Relaxed structures: Cmcm Sr2Ta2O7(010) on C2/m Gd3BiO3(100)

2 cells of Sr2Ta2O7(010) on 1 of Gd3BiO3(100), with [100] along [010]; the film is strained by +3.6% and −0.5% in the plane and −1.0% along its normal. The learned potential PET-MAD placed the film on the substrate, for up to three pairs of terminations. DFT then relaxed up to 6 Å on each side of the interface, with the rest of the substrate held and the rest of the film rigid, and the same atoms of each slab alone.

The interface (8 Bi, 24 Gd, 80 O, 16 Sr and 16 Ta atoms), relaxed in r2SCAN+rVV10:
144
Lattice="3.9347 0 0 0 11.7942 0 0 0 61.44" pbc="T T F"
O 3.933 2.961 6.917
Bi 1.965 8.061 7.133
Gd 3.932 5.14 7.542
Gd 3.93 10.626 7.597
Gd 1.966 2.316 7.724
O 1.965 11.754 7.874
O 1.966 4.477 8.246
O 3.933 5.829 9.643
O 3.934 10.346 9.799
Gd 3.931 7.993 9.95
Gd 1.964 11.494 10.286
Bi 0 2.198 10.411
Gd 1.966 5.072 10.432
O 1.966 7.558 11.015
O 1.967 11.376 12.483
Bi 0 4.946 13.141
Gd 1.967 2.103 13.158
Gd 1.967 7.511 13.249
Gd 0 10.92 13.524
O 0 8.603 13.612
O 0 1.306 13.947
O 1.967 2.689 15.352
O 1.967 7.186 15.687
Gd 1.967 4.869 15.775
Gd 0 1.891 16.141
Gd 0 8.278 16.05
Bi 1.967 10.843 16.158
O 0 4.413 16.816
O 0 8.219 18.276
Bi 1.967 1.788 18.934
Gd 0 4.353 19.042
Gd 0 10.74 18.951
Gd 1.967 7.762 19.317
O 1.967 5.445 19.405
O 1.967 9.942 19.74
O 0 11.325 21.145
O 0 4.028 21.48
Gd 0 1.711 21.568
Gd 1.967 5.12 21.843
Gd 1.967 10.528 21.934
Bi 0 7.685 21.951
O 1.967 1.255 22.609
O 1.95 5.046 24.042
Bi 3.898 10.372 24.741
Gd 1.877 7.569 24.752
Gd 2.004 1.111 24.876
Gd 3.913 4.565 25.06
O 0.043 2.236 25.271
O 3.846 6.745 25.509
O 1.783 8.146 26.93
O 2.022 0.817 27.251
Gd 0.086 1.942 27.633
Gd 1.611 10.311 27.596
Bi 2.082 4.508 27.695
Gd 3.778 7.379 27.697
O 3.533 9.597 28.378
O 0.698 1.892 29.912
O 0.92 7.688 29.91
O 1.141 10.875 30.196
O 0.783 4.857 30.544
Sr 2.755 3.412 30.839
Sr 3.057 9.287 30.762
Ta 0.939 0.57 31.242
Ta 0.884 6.467 31.34
O 2.856 0.8 31.592
O 2.854 6.704 31.668
O 0.915 2.419 32.773
O 0.865 8.326 32.776
O 0.831 11.239 32.966
O 0.911 5.397 33.126
Sr 2.845 0.756 34.194
Ta 0.89 3.741 34.162
Sr 2.86 6.665 34.246
Ta 0.873 9.637 34.16
O 2.86 3.752 34.306
O 2.839 9.694 34.318
O 0.88 2.293 35.631
O 0.883 5.234 35.627
O 0.88 8.19 35.631
O 0.883 11.131 35.627
O 2.849 0.813 36.884
O 2.849 6.71 36.884
Sr 2.848 3.761 37.038
Sr 2.848 9.658 37.038
Ta 0.881 0.812 37.124
Ta 0.881 6.71 37.124
O 0.883 2.299 38.324
O 0.88 5.223 38.323
O 0.883 8.196 38.324
O 0.88 11.12 38.323
O 2.849 3.762 39.617
O 2.849 9.659 39.617
Ta 0.881 3.76 39.931
Ta 0.881 9.657 39.931
O 0.881 2.394 41.2
O 0.882 5.124 41.203
O 0.881 8.292 41.2
O 0.882 11.021 41.203
Sr 2.849 0.81 41.343
Sr 2.849 6.707 41.343
Sr 0.882 3.759 43.372
Sr 0.882 9.656 43.372
O 2.848 2.175 43.511
O 2.849 5.343 43.517
O 2.848 8.072 43.511
O 2.849 11.24 43.517
Ta 2.849 0.813 44.784
Ta 2.849 6.71 44.784
O 0.881 0.815 45.097
O 0.881 6.712 45.097
O 2.85 2.273 46.393
O 2.848 5.25 46.393
O 2.85 8.17 46.393
O 2.848 11.148 46.393
Ta 2.849 3.762 47.591
Ta 2.849 9.659 47.591
Sr 0.881 0.814 47.675
Sr 0.881 6.711 47.675
O 0.881 3.761 47.829
O 0.881 9.659 47.829
O 2.847 2.293 49.092
O 2.851 5.234 49.088
O 2.847 8.19 49.092
O 2.851 11.131 49.088
O 0.881 0.813 50.345
O 0.881 6.71 50.345
Sr 0.886 3.761 50.53
Sr 0.886 9.658 50.53
Ta 2.852 0.813 50.577
Ta 2.852 6.71 50.577
O 2.848 2.287 51.787
O 2.845 5.248 51.8
O 2.848 8.184 51.787
O 2.845 11.145 51.8
O 0.882 3.759 53.11
O 0.882 9.656 53.11
Ta 2.851 3.745 53.504
Ta 2.851 9.642 53.504
Sr 0.882 0.783 54.077
Sr 0.882 6.68 54.077
O 2.849 2.266 54.58
O 2.85 5.212 54.598
O 2.849 8.163 54.58
O 2.85 11.109 54.598

The strained slab of Cmcm Sr2Ta2O7(010) alone (56 O, 16 Sr and 16 Ta atoms), relaxed in r2SCAN+rVV10:
88
Lattice="3.9347 0 0 0 11.7942 0 0 0 38.4" pbc="T T F"
O 0.873 1.848 6.909
O 0.873 7.745 6.908
O 0.873 4.813 7.141
O 0.873 10.71 7.14
Sr 2.84 3.228 7.493
Sr 2.84 9.125 7.492
Ta 0.873 0.453 8.107
Ta 0.873 6.35 8.107
O 2.84 0.649 8.497
O 2.84 6.546 8.497
O 0.873 2.323 9.723
O 0.873 8.22 9.723
O 0.873 5.264 9.925
O 0.873 11.161 9.925
Ta 0.873 3.683 11.035
Ta 0.873 9.58 11.035
Sr 2.84 0.72 11.078
Sr 2.84 6.617 11.078
O 2.84 3.699 11.246
O 2.84 9.596 11.246
O 0.871 2.253 12.527
O 0.875 5.194 12.523
O 0.871 8.15 12.527
O 0.875 11.092 12.523
O 2.84 0.773 13.78
O 2.84 6.67 13.78
Sr 2.84 3.722 13.935
Sr 2.84 9.619 13.935
Ta 0.873 0.773 14.021
Ta 0.873 6.67 14.021
O 0.874 2.259 15.221
O 0.871 5.183 15.22
O 0.874 8.156 15.221
O 0.871 11.08 15.22
O 2.84 3.722 16.514
O 2.84 9.62 16.514
Ta 0.872 3.72 16.828
Ta 0.872 9.618 16.828
O 0.872 2.355 18.097
O 0.873 5.085 18.1
O 0.872 8.252 18.097
O 0.873 10.982 18.1
Sr 2.84 0.77 18.239
Sr 2.84 6.668 18.239
Sr 0.873 3.719 20.269
Sr 0.873 9.616 20.269
O 2.839 2.135 20.408
O 2.841 5.303 20.413
O 2.839 8.033 20.408
O 2.841 11.2 20.413
Ta 2.84 0.773 21.681
Ta 2.84 6.67 21.681
O 0.873 0.775 21.994
O 0.873 6.672 21.994
O 2.841 2.233 23.29
O 2.839 5.211 23.29
O 2.841 8.13 23.29
O 2.839 11.108 23.29
Ta 2.84 3.722 24.488
Ta 2.84 9.619 24.488
Sr 0.872 0.774 24.572
Sr 0.872 6.671 24.572
O 0.873 3.722 24.726
O 0.873 9.619 24.726
O 2.839 2.253 25.989
O 2.842 5.194 25.985
O 2.839 8.15 25.989
O 2.842 11.092 25.985
O 0.873 0.773 27.242
O 0.873 6.67 27.242
Sr 0.877 3.721 27.427
Sr 0.877 9.618 27.427
Ta 2.843 0.773 27.474
Ta 2.843 6.67 27.474
O 2.84 2.247 28.684
O 2.837 5.208 28.697
O 2.84 8.144 28.684
O 2.837 11.105 28.697
O 0.873 3.72 30.007
O 0.873 9.617 30.007
Ta 2.842 3.705 30.4
Ta 2.842 9.602 30.4
Sr 0.873 0.743 30.974
Sr 0.873 6.64 30.974
O 2.841 2.226 31.477
O 2.842 5.172 31.495
O 2.841 8.124 31.477
O 2.842 11.069 31.495
